Relaxed crystal structures

MnPd (P4/mmm), relaxed in PBE:
{"group": "P4/mmm", "cell": {"a": 2.809, "c": 3.704}, "sites": [["Mn", "1a", 0, 0, 0], ["Pd", "1d", 0.5, 0.5, 0.5]]}

MnIr (P4/mmm), relaxed in PBE:
{"group": "P4/mmm", "cell": {"a": 2.713, "c": 3.637}, "sites": [["Mn", "1a", 0, 0, 0], ["Ir", "1d", 0.5, 0.5, 0.5]]}

CrPt (P4/mmm), relaxed in PBE:
{"group": "P4/mmm", "cell": {"a": 2.72, "c": 3.843}, "sites": [["Cr", "1a", 0, 0, 0], ["Pt", "1d", 0.5, 0.5, 0.5]]}

CrPd (P4/mmm), relaxed in PBE:
{"group": "P4/mmm", "cell": {"a": 2.741, "c": 3.832}, "sites": [["Cr", "1a", 0, 0, 0], ["Pd", "1d", 0.5, 0.5, 0.5]]}

CrAu (P4/mmm), relaxed in PBE:
{"group": "P4/mmm", "cell": {"a": 2.846, "c": 3.978}, "sites": [["Cr", "1a", 0, 0, 0], ["Au", "1d", 0.5, 0.5, 0.5]]}

MnNi (P4/mmm), relaxed in PBE:
{"group": "P4/mmm", "cell": {"a": 2.556, "c": 3.582}, "sites": [["Mn", "1a", 0, 0, 0], ["Ni", "1d", 0.5, 0.5, 0.5]]}

CrZn (Pm-3m), relaxed in PBE:
{"group": "Pm-3m", "cell": {"a": 3.058}, "sites": [["Cr", "1a", 0, 0, 0], ["Zn", "1b", 0.5, 0.5, 0.5]]}

VAu (P4/mmm), relaxed in PBE:
{"group": "P4/mmm", "cell": {"a": 2.819, "c": 4.024}, "sites": [["V", "1a", 0, 0, 0], ["Au", "1d", 0.5, 0.5, 0.5]]}

CrNi (P4/mmm), relaxed in PBE:
{"group": "P4/mmm", "cell": {"a": 2.486, "c": 3.715}, "sites": [["Cr", "1a", 0, 0, 0], ["Ni", "1d", 0.5, 0.5, 0.5]]}
